Relaxed structures from a DFT study of S substituting for Si at the (111) twin boundary in MnP-type NiSi

They can include metastable forms and reference structures, such as a clean host or a free molecule. Learned potentials proposed many of the starting structures, and made any amorphous part.

A periodic cell (Ni120SSi119), relaxed in r2SCAN with the first 42 atoms held:
240
Lattice="10.3848 6.2326 0 -7.9396 6.2326 0 0 0 25.4229" pbc="T T T"
Ni 0.103 1.314 0
Ni -0.793 5.013 0
Ni 5.316 5.013 0
Ni -1.729 7.547 0
Ni 4.38 7.547 0
Ni 3.484 11.246 0
Si -4.029 7.242 1.133
Si 2.079 7.241 1.133
Si 8.188 7.241 1.133
Ni 2.18 2.553 1.3
Si -0.035 3.245 1.3
Si -2.482 4.264 1.333
Si 3.626 4.264 1.333
Ni 0.349 8.785 1.3
Ni 6.457 8.785 1.3
Si -1.867 9.478 1.3
Si 4.241 9.478 1.3
Si 1.794 10.497 1.333
Ni -4.705 5.041 1.553
Ni 1.403 5.041 1.553
Ni 7.512 5.041 1.553
Si -6.441 6.582 1.653
Si -0.333 6.581 1.653
Si 5.776 6.581 1.653
Si -6.441 6.582 23.769
Si -0.333 6.581 23.769
Si 5.776 6.581 23.769
Ni -4.705 5.041 23.87
Ni 1.403 5.041 23.87
Ni 7.512 5.041 23.87
Ni 2.18 2.553 24.123
Si -0.035 3.245 24.123
Si -2.482 4.264 24.09
Si 3.626 4.264 24.09
Ni 0.349 8.785 24.123
Ni 6.457 8.785 24.123
Si -1.867 9.478 24.123
Si 4.241 9.478 24.123
Si 1.794 10.497 24.09
Si -4.029 7.242 24.29
Si 2.079 7.241 24.29
Si 8.188 7.241 24.29
Ni -2.555 6.247 2.488
Ni 3.553 6.248 2.486
Ni 9.662 6.248 2.487
Ni -1.694 2.528 2.758
Ni -3.528 8.76 2.756
Ni 2.58 8.76 2.756
Si 2.135 2.178 3.501
Si 0.309 8.411 3.505
Si 6.416 8.412 3.502
Ni 0.423 3.698 3.679
Ni -1.403 9.93 3.668
Ni 4.7 9.93 3.67
Si -4.289 5.479 3.809
Si 1.818 5.482 3.809
Si 7.927 5.484 3.812
Si -1.826 4.499 3.891
Si 4.284 4.499 3.884
Si 2.45 10.732 3.889
Ni -6.522 6.244 4.002
Ni -0.414 6.244 4.004
Ni 5.695 6.245 3.999
Si -2.134 7.771 4.248
Si 3.974 7.771 4.246
Si -0.304 1.537 4.255
Ni -4.39 7.478 4.984
Ni 1.72 7.478 4.991
Ni 7.827 7.485 4.992
Ni -3.543 3.742 5.242
Ni 2.565 3.741 5.236
Ni 0.733 9.978 5.246
Si 0.311 3.446 5.969
Si -1.526 9.675 5.954
Si 4.579 9.675 5.954
Ni -1.399 4.969 6.181
Ni 4.703 4.971 6.168
Ni 2.872 11.202 6.177
Si -6.116 6.736 6.315
Si -0.003 6.732 6.317
Si 6.098 6.739 6.31
Si -3.66 5.731 6.395
Si 2.45 5.726 6.409
Si 8.558 5.74 6.399
Ni -0.432 1.276 6.548
Ni -2.263 7.499 6.537
Ni 3.842 7.501 6.532
Si 3.974 2.799 6.733
Si -2.14 2.805 6.759
Si 2.136 9.029 6.754
Ni 1.716 2.495 7.468
Ni -0.122 8.732 7.463
Ni 5.983 8.733 7.462
Ni -5.389 4.987 7.72
Ni 6.829 4.99 7.723
Ni 0.732 4.985 7.751
Si -1.519 4.7 8.472
Si 4.563 4.686 8.45
Si 2.746 10.927 8.462
Ni -3.25 6.218 8.706
Ni 2.848 6.221 8.733
Ni 8.978 6.234 8.714
Si -0.001 1.771 8.838
Si -1.828 7.96 8.826
Si 4.27 7.969 8.814
Si -5.478 6.989 8.893
Si 0.614 7.003 8.871
Si 6.752 7 8.872
Ni 3.873 2.518 9.011
Ni 2.015 8.768 9.048
Ni -2.25 2.547 9.053
Si 2.151 4.027 9.234
Si -3.969 4.064 9.205
Si 0.305 10.295 9.208
Ni -0.131 3.719 10.023
Ni 5.961 3.708 9.953
Ni 4.138 9.934 9.956
Ni -7.21 6.222 10.211
Ni -1.094 6.241 10.243
Ni 5.039 6.209 10.178
Si 2.873 5.894 11.04
Si -3.351 5.883 11.051
Si 8.891 5.872 11.053
Ni 7.141 7.402 11.14
Ni -5.082 7.43 11.159
Ni 1.063 7.384 11.168
Si 0.646 1.942 11.392
Si -1.834 2.932 11.424
Si 4.264 2.997 11.398
Ni -4.026 3.677 11.412
Si -1.208 8.237 11.372
Si 4.925 8.18 11.368
Si 2.477 9.206 11.413
Ni 0.268 9.904 11.414
Ni 2.051 3.726 11.475
Si -5.765 5.217 11.585
Si 6.471 5.215 11.578
S 0.297 5.291 11.67
Ni -1.045 1.19 12.72
Ni -1.992 4.884 12.725
Ni 4.165 4.907 12.726
Ni -2.885 7.449 12.698
Ni 3.237 7.446 12.714
Ni 2.334 11.135 12.716
Si -5.748 5.213 13.848
Si 0.431 5.244 13.849
Si 6.47 5.206 13.842
Si 0.65 1.95 14.041
Si -1.815 2.954 14.014
Si 4.314 2.971 14.016
Ni -4.021 3.669 14.016
Ni 2.098 3.665 14.033
Si -1.183 8.188 14.029
Si 4.925 8.191 14.046
Si 2.483 9.215 14.019
Ni 0.262 9.897 14.014
Ni -5.073 7.415 14.266
Ni 1.054 7.416 14.279
Ni 7.141 7.403 14.27
Si -3.338 5.88 14.367
Si 2.796 5.875 14.368
Si 8.882 5.865 14.374
Ni -7.217 6.208 15.207
Ni -1.102 6.201 15.168
Ni 5.001 6.206 15.202
Ni -0.143 3.701 15.429
Ni 5.975 3.691 15.47
Ni 4.142 9.93 15.476
Si 2.14 4.041 16.231
Si -3.969 4.05 16.218
Si 0.307 10.282 16.217
Ni -2.256 2.528 16.379
Ni 3.852 2.525 16.385
Ni 2.018 8.761 16.386
Si -5.483 6.977 16.525
Si 0.616 6.981 16.529
Si 6.734 6.977 16.526
Si -0.006 1.737 16.595
Si -1.837 7.949 16.591
Si 4.269 7.957 16.603
Ni -3.252 6.215 16.713
Ni 2.851 6.215 16.709
Ni 8.967 6.217 16.715
Si -1.527 4.689 16.945
Si 4.58 4.687 16.962
Si 2.746 10.919 16.965
Ni -5.384 4.979 17.705
Ni 0.723 4.98 17.695
Ni 6.836 4.979 17.706
Ni 1.709 2.484 17.961
Ni -0.127 8.719 17.951
Ni 5.983 8.718 17.956
Si -2.14 2.795 18.666
Si 3.969 2.792 18.673
Si 2.134 9.023 18.672
Ni -0.434 1.265 18.884
Ni -2.265 7.494 18.885
Ni 3.843 7.494 18.888
Si -3.659 5.728 19.027
Si 2.449 5.727 19.023
Si 8.559 5.731 19.029
Si -6.118 6.726 19.11
Si -0.01 6.73 19.106
Si 6.098 6.728 19.108
Ni -1.402 4.963 19.24
Ni 4.704 4.962 19.25
Ni 2.873 11.194 19.25
Si 0.304 3.434 19.465
Si -1.529 9.664 19.466
Si 4.58 9.664 19.466
Ni -3.544 3.739 20.178
Ni 2.563 3.738 20.182
Ni 0.731 9.972 20.179
Ni -4.393 7.476 20.433
Ni 1.715 7.475 20.431
Ni 7.822 7.479 20.431
Si -0.306 1.534 21.173
Si -2.137 7.767 21.174
Si 3.97 7.768 21.176
Ni -6.523 6.241 21.422
Ni -0.415 6.241 21.419
Ni 5.692 6.242 21.421
Si -1.826 4.497 21.53
Si 4.282 4.497 21.535
Si 2.449 10.73 21.535
Si -4.291 5.477 21.613
Si 1.817 5.479 21.614
Si 7.924 5.481 21.614
Ni 0.424 3.693 21.752
Ni -1.407 9.927 21.752
Ni 4.7 9.927 21.752
Si 2.136 2.175 21.921
Si 0.305 8.408 21.919
Si 6.412 8.409 21.92
Ni -1.697 2.527 22.666
Ni -3.529 8.759 22.666
Ni 2.578 8.759 22.667
Ni -2.556 6.246 22.935
Ni 3.553 6.246 22.937
Ni 9.661 6.246 22.936

A periodic cell (Ni120SSi119), relaxed in r2SCAN with the first 42 atoms held:
240
Lattice="10.3848 6.2326 0 -7.9396 6.2326 0 0 0 25.4229" pbc="T T T"
Ni 0.103 1.314 0
Ni -0.793 5.013 0
Ni 5.316 5.013 0
Ni -1.729 7.547 0
Ni 4.38 7.547 0
Ni 3.484 11.246 0
Si -4.029 7.242 1.133
Si 2.079 7.241 1.133
Si 8.188 7.241 1.133
Ni 2.18 2.553 1.3
Si -0.035 3.245 1.3
Si -2.482 4.264 1.333
Si 3.626 4.264 1.333
Ni 0.349 8.785 1.3
Ni 6.457 8.785 1.3
Si -1.867 9.478 1.3
Si 4.241 9.478 1.3
Si 1.794 10.497 1.333
Ni -4.705 5.041 1.553
Ni 1.403 5.041 1.553
Ni 7.512 5.041 1.553
Si -6.441 6.582 1.653
Si -0.333 6.581 1.653
Si 5.776 6.581 1.653
Si -6.441 6.582 23.769
Si -0.333 6.581 23.769
Si 5.776 6.581 23.769
Ni -4.705 5.041 23.87
Ni 1.403 5.041 23.87
Ni 7.512 5.041 23.87
Ni 2.18 2.553 24.123
Si -0.035 3.245 24.123
Si -2.482 4.264 24.09
Si 3.626 4.264 24.09
Ni 0.349 8.785 24.123
Ni 6.457 8.785 24.123
Si -1.867 9.478 24.123
Si 4.241 9.478 24.123
Si 1.794 10.497 24.09
Si -4.029 7.242 24.29
Si 2.079 7.241 24.29
Si 8.188 7.241 24.29
Ni -2.554 6.248 2.485
Ni 3.553 6.248 2.485
Ni 9.663 6.248 2.484
Ni -1.697 2.527 2.756
Ni -3.529 8.761 2.756
Ni 2.581 8.76 2.755
Si 2.138 2.18 3.504
Si 0.31 8.411 3.504
Si 6.415 8.41 3.502
Ni 0.427 3.698 3.669
Ni -1.404 9.93 3.665
Ni 4.703 9.93 3.667
Si -4.289 5.484 3.81
Si 1.82 5.484 3.81
Si 7.927 5.483 3.808
Si -1.826 4.5 3.884
Si 4.282 4.5 3.887
Si 2.451 10.732 3.886
Ni -6.521 6.242 3.998
Ni -0.412 6.243 3.997
Ni 5.695 6.245 4
Si -0.304 1.535 4.245
Si -2.135 7.77 4.244
Si 3.975 7.772 4.243
Ni -4.393 7.485 4.993
Ni 1.724 7.481 4.992
Ni 7.824 7.48 4.991
Ni -3.542 3.741 5.238
Ni 2.564 3.749 5.246
Ni 0.735 9.978 5.239
Si 0.301 3.434 5.948
Si -1.527 9.676 5.948
Si 4.584 9.681 5.953
Ni -1.398 4.967 6.165
Ni 4.706 4.969 6.167
Ni 2.871 11.201 6.175
Si -6.114 6.718 6.306
Si -0.01 6.741 6.298
Si 6.098 6.734 6.317
Si -3.652 5.732 6.395
Si 2.466 5.74 6.423
Si 8.557 5.733 6.397
Ni -0.433 1.265 6.533
Ni -2.263 7.503 6.53
Ni 3.849 7.511 6.533
Si 2.141 9.038 6.749
Si -2.14 2.795 6.751
Si 3.976 2.804 6.754
Ni 1.714 2.473 7.434
Ni -0.121 8.74 7.452
Ni 5.984 8.729 7.463
Ni -5.379 4.988 7.72
Ni 0.722 4.994 7.712
Ni 6.835 4.988 7.721
Si -1.539 4.689 8.444
Si 4.57 4.701 8.454
Si 2.751 10.939 8.47
Ni -3.248 6.226 8.708
Ni 2.823 6.222 8.741
Ni 8.965 6.226 8.716
Si 0.001 1.732 8.815
Si -1.843 7.986 8.809
Si 4.268 7.98 8.815
Si -5.479 6.984 8.903
Si 0.608 7.014 8.854
Si 6.731 6.987 8.902
Ni -2.255 2.534 9.044
Ni 3.854 2.54 9.048
Ni 2.026 8.774 9.037
Si 2.112 3.99 9.147
Si -3.965 4.059 9.207
Si 0.306 10.291 9.207
Ni -0.119 3.712 9.929
Ni 5.968 3.708 9.964
Ni 4.151 9.952 9.957
Ni -7.213 6.239 10.238
Ni -1.093 6.227 10.173
Ni 5.009 6.231 10.19
Si -3.316 5.892 11.055
S 2.825 5.877 11.128
Si 8.889 5.874 11.06
Ni 1.071 7.371 11.129
Ni -5.058 7.442 11.159
Ni 7.16 7.423 11.173
Si 0.676 2.002 11.382
Si -1.781 2.993 11.412
Si 4.337 2.965 11.438
Ni -3.997 3.696 11.413
Ni 2.095 3.74 11.393
Si -1.156 8.175 11.371
Si 4.955 8.221 11.38
Si 2.492 9.226 11.403
Ni 0.276 9.891 11.411
Si -5.733 5.238 11.583
Si 0.212 5.166 11.607
Si 6.478 5.22 11.578
Ni -1.016 1.219 12.703
Ni -1.96 4.898 12.746
Ni -2.851 7.436 12.721
Ni 3.248 7.423 12.716
Ni 2.346 11.142 12.713
Ni 4.172 4.884 12.794
Si -5.742 5.218 13.846
Si 0.39 5.23 13.85
Si 6.471 5.214 13.844
Si -1.798 2.966 14.022
Si 4.32 2.96 14.037
Ni -4.017 3.667 14.012
Ni 2.099 3.672 14.019
Si 4.933 8.181 14.046
Si 2.477 9.207 14.008
Ni 0.268 9.906 14.009
Si 0.656 1.958 14.054
Si -1.173 8.194 14.054
Ni -5.065 7.414 14.274
Ni 1.045 7.418 14.275
Ni 7.157 7.412 14.27
Si -3.338 5.873 14.383
Si 2.776 5.878 14.424
Si 8.891 5.878 14.362
Ni -7.216 6.207 15.204
Ni -1.104 6.207 15.203
Ni 5.002 6.208 15.205
Ni -0.13 3.7 15.467
Ni 5.983 3.696 15.479
Ni 4.141 9.92 15.46
Si -3.968 4.041 16.219
Si 2.141 4.04 16.229
Si 0.315 10.28 16.215
Ni -2.251 2.525 16.389
Ni 3.855 2.524 16.394
Ni 2.025 8.758 16.388
Si -5.48 6.973 16.528
Si 0.629 6.976 16.532
Si 6.738 6.976 16.525
Si -0.003 1.727 16.603
Si -1.834 7.955 16.605
Si 4.275 7.957 16.607
Ni -3.247 6.21 16.721
Ni 2.862 6.211 16.738
Ni 8.969 6.214 16.714
Si -1.525 4.684 16.963
Si 4.588 4.684 16.968
Si 2.752 10.918 16.96
Ni -5.379 4.974 17.704
Ni 0.729 4.977 17.71
Ni 6.844 4.977 17.707
Ni 1.713 2.481 17.963
Ni -0.118 8.717 17.958
Ni 5.989 8.715 17.961
Si -2.136 2.792 18.674
Si 3.972 2.792 18.679
Si 2.141 9.022 18.673
Ni -0.429 1.261 18.888
Ni -2.263 7.492 18.889
Ni 3.847 7.491 18.892
Si -3.656 5.725 19.032
Si 2.452 5.725 19.04
Si 8.564 5.728 19.03
Si -6.114 6.724 19.11
Si -0.007 6.727 19.111
Si 6.104 6.724 19.11
Ni 2.878 11.192 19.249
Ni -1.401 4.961 19.251
Ni 4.71 4.961 19.254
Si 0.307 3.431 19.47
Si -1.523 9.662 19.468
Si 4.585 9.662 19.469
Ni -3.541 3.736 20.184
Ni 2.567 3.735 20.188
Ni 0.736 9.97 20.181
Ni -4.391 7.474 20.435
Ni 1.717 7.476 20.435
Ni 7.826 7.476 20.434
Si -0.304 1.534 21.176
Si -2.136 7.767 21.176
Si 3.973 7.766 21.178
Ni -6.521 6.239 21.422
Ni -0.413 6.241 21.423
Ni 5.696 6.24 21.423
Si -1.824 4.497 21.536
Si 4.284 4.498 21.538
Si 2.452 10.729 21.535
Si -4.29 5.476 21.616
Si 1.818 5.478 21.617
Si 7.927 5.477 21.614
Ni 0.426 3.692 21.756
Ni -1.406 9.926 21.753
Ni 4.702 9.925 21.755
Si 2.137 2.172 21.923
Si 0.306 8.407 21.921
Si 6.414 8.405 21.922
Ni -1.697 2.526 22.667
Ni -3.529 8.759 22.667
Ni 2.579 8.759 22.667
Ni -2.555 6.246 22.937
Ni 3.554 6.246 22.939
Ni 9.662 6.245 22.937

A periodic cell (Ni120SSi119), relaxed in r2SCAN with the first 42 atoms held:
240
Lattice="10.3848 6.2326 0 -7.9396 6.2326 0 0 0 25.4229" pbc="T T T"
Ni 0.103 1.314 0
Ni -0.793 5.013 0
Ni 5.316 5.013 0
Ni -1.729 7.547 0
Ni 4.38 7.547 0
Ni 3.484 11.246 0
Si -4.029 7.242 1.133
Si 2.079 7.241 1.133
Si 8.188 7.241 1.133
Ni 2.18 2.553 1.3
Si -0.035 3.245 1.3
Si -2.482 4.264 1.333
Si 3.626 4.264 1.333
Ni 0.349 8.785 1.3
Ni 6.457 8.785 1.3
Si -1.867 9.478 1.3
Si 4.241 9.478 1.3
Si 1.794 10.497 1.333
Ni -4.705 5.041 1.553
Ni 1.403 5.041 1.553
Ni 7.512 5.041 1.553
Si -6.441 6.582 1.653
Si -0.333 6.581 1.653
Si 5.776 6.581 1.653
Si -6.441 6.582 23.769
Si -0.333 6.581 23.769
Si 5.776 6.581 23.769
Ni -4.705 5.041 23.87
Ni 1.403 5.041 23.87
Ni 7.512 5.041 23.87
Ni 2.18 2.553 24.123
Si -0.035 3.245 24.123
Si -2.482 4.264 24.09
Si 3.626 4.264 24.09
Ni 0.349 8.785 24.123
Ni 6.457 8.785 24.123
Si -1.867 9.478 24.123
Si 4.241 9.478 24.123
Si 1.794 10.497 24.09
Si -4.029 7.242 24.29
Si 2.079 7.241 24.29
Si 8.188 7.241 24.29
Ni -2.556 6.245 2.486
Ni 3.552 6.245 2.486
Ni 9.661 6.245 2.484
Ni -1.7 2.527 2.754
Ni -3.529 8.758 2.756
Ni 2.579 8.758 2.756
Si 2.138 2.175 3.503
Si 0.303 8.405 3.502
Si 6.411 8.406 3.502
Ni 0.424 3.694 3.672
Ni -1.41 9.926 3.673
Ni 4.7 9.925 3.673
Si -4.292 5.476 3.808
Si 1.816 5.479 3.809
Si 7.925 5.476 3.807
Si -1.828 4.495 3.891
Si 4.279 4.495 3.887
Si 2.449 10.728 3.889
Ni -6.525 6.242 4.003
Ni -0.416 6.239 4.002
Ni 5.691 6.239 3.999
Si -0.307 1.536 4.235
Si -2.137 7.765 4.248
Si 3.968 7.764 4.25
Ni -4.391 7.474 4.987
Ni 1.712 7.476 4.991
Ni 7.82 7.472 4.986
Ni -3.546 3.733 5.243
Ni 2.562 3.735 5.242
Ni 0.731 9.966 5.24
Si 0.305 3.429 5.958
Si -1.529 9.661 5.959
Si 4.578 9.659 5.957
Ni -1.403 4.955 6.181
Ni 4.703 4.958 6.171
Ni 2.87 11.193 6.178
Si -6.114 6.728 6.317
Si -0.011 6.725 6.315
Si 6.096 6.724 6.31
Si -3.658 5.726 6.387
Si 2.449 5.726 6.393
Si 8.551 5.72 6.391
Ni -0.434 1.249 6.511
Ni -2.266 7.492 6.537
Ni 3.84 7.492 6.541
Si -2.142 2.782 6.749
Si 3.96 2.785 6.753
Si 2.134 9.024 6.753
Ni 1.695 2.485 7.488
Ni -0.125 8.712 7.469
Ni 5.986 8.712 7.471
Ni -5.378 4.966 7.707
Ni 0.725 4.975 7.72
Ni 6.831 4.977 7.722
Si -1.525 4.679 8.471
Si 4.574 4.686 8.458
Si 2.746 10.933 8.469
Ni -3.249 6.202 8.705
Ni 2.847 6.213 8.711
Ni 8.945 6.21 8.716
Si -0.043 1.724 8.77
Si -1.848 7.959 8.82
Si 4.262 7.955 8.824
Si -5.483 6.957 8.882
Si 0.614 6.972 8.904
Si 6.714 6.971 8.902
Ni -2.264 2.514 9.04
Ni 3.842 2.521 9.039
Ni 2.014 8.761 9.039
Si -3.98 4.043 9.21
Si 2.146 4.064 9.207
Si 0.298 10.272 9.209
Ni -0.167 3.673 9.971
Ni 5.96 3.696 9.954
Ni 4.127 9.927 9.951
Ni -7.249 6.223 10.219
Ni -1.132 6.214 10.232
Ni 4.985 6.204 10.228
Si 8.849 5.848 11.066
Si -3.361 5.886 11.056
Si 2.765 5.858 11.067
Ni -5.089 7.413 11.157
Ni 1.033 7.413 11.157
Ni 7.148 7.415 11.166
S 0.678 1.957 11.33
Si -1.895 3.021 11.405
Si 4.305 2.983 11.413
Ni -4.072 3.684 11.415
Ni 2.052 3.664 11.422
Si -1.196 8.195 11.377
Si 4.911 8.183 11.377
Si 2.471 9.204 11.413
Ni 0.251 9.893 11.415
Si -5.788 5.205 11.586
Si 0.348 5.244 11.584
Si 6.449 5.206 11.59
Ni -0.965 1.24 12.683
Ni -1.939 4.927 12.704
Ni 4.175 4.914 12.722
Ni -2.873 7.449 12.716
Ni 3.235 7.439 12.719
Ni 2.335 11.142 12.695
Si -5.735 5.226 13.849
Si 0.376 5.229 13.849
Si 6.49 5.24 13.852
Si -1.764 2.991 14
Si 4.313 2.983 14.015
Ni -3.996 3.679 14.011
Ni 2.11 3.688 14.04
Si -1.175 8.212 14.042
Si 4.937 8.203 14.041
Si 2.489 9.22 14.013
Ni 0.276 9.925 14.004
Si 0.669 1.972 14.127
Si 8.911 5.907 14.344
Ni -5.062 7.425 14.282
Ni 1.047 7.427 14.267
Ni 7.17 7.438 14.26
Si -3.327 5.886 14.37
Si 2.785 5.884 14.382
Ni -7.199 6.212 15.228
Ni -1.103 6.227 15.197
Ni 5.006 6.224 15.202
Ni -0.123 3.722 15.485
Ni 5.981 3.714 15.465
Ni 4.149 9.939 15.469
Si -3.964 4.063 16.214
Si 2.152 4.067 16.238
Si 0.315 10.289 16.211
Ni -2.25 2.547 16.373
Ni 3.862 2.545 16.392
Ni 2.027 8.77 16.386
Si -5.47 6.995 16.539
Si 0.633 6.986 16.524
Si 6.744 6.993 16.517
Si -0.005 1.744 16.624
Si -1.83 7.975 16.6
Si 4.28 7.97 16.601
Ni -3.243 6.23 16.714
Ni 2.866 6.231 16.725
Ni 8.971 6.227 16.702
Si -1.523 4.707 16.965
Si 4.591 4.704 16.965
Si 2.75 10.925 16.967
Ni -5.375 4.989 17.704
Ni 0.734 4.991 17.715
Ni 6.847 4.993 17.7
Ni 1.719 2.497 17.971
Ni -0.115 8.728 17.955
Ni 5.995 8.729 17.954
Si -2.132 2.801 18.666
Si 3.978 2.805 18.677
Si 2.144 9.031 18.673
Ni -0.426 1.27 18.892
Ni -2.258 7.504 18.886
Ni 3.853 7.503 18.888
Si -3.651 5.737 19.029
Si 2.459 5.737 19.036
Si 8.568 5.735 19.026
Si -6.111 6.734 19.113
Si -0.004 6.739 19.111
Si 6.109 6.738 19.106
Ni -1.397 4.971 19.251
Ni 4.716 4.973 19.253
Ni 2.881 11.2 19.253
Si 0.309 3.442 19.474
Si -1.519 9.674 19.464
Si 4.589 9.671 19.466
Ni -3.538 3.745 20.179
Ni 2.57 3.746 20.187
Ni 0.738 9.977 20.181
Ni -4.388 7.484 20.434
Ni 1.72 7.485 20.436
Ni 7.83 7.484 20.431
Si -0.301 1.539 21.179
Si -2.132 7.773 21.175
Si 3.976 7.772 21.177
Ni -6.518 6.244 21.424
Ni -0.412 6.246 21.422
Ni 5.699 6.247 21.421
Si -1.823 4.501 21.536
Si 4.287 4.504 21.538
Si 2.454 10.733 21.537
Si -4.287 5.483 21.614
Si 1.82 5.485 21.616
Si 7.929 5.484 21.613
Ni 0.428 3.699 21.758
Ni -1.404 9.932 21.751
Ni 4.705 9.931 21.753
Si 2.139 2.178 21.922
Si 0.307 8.413 21.921
Si 6.417 8.412 21.919
Ni -1.696 2.529 22.667
Ni -3.527 8.762 22.666
Ni 2.581 8.761 22.667
Ni -2.554 6.249 22.936
Ni 3.556 6.25 22.939
Ni 9.664 6.248 22.938
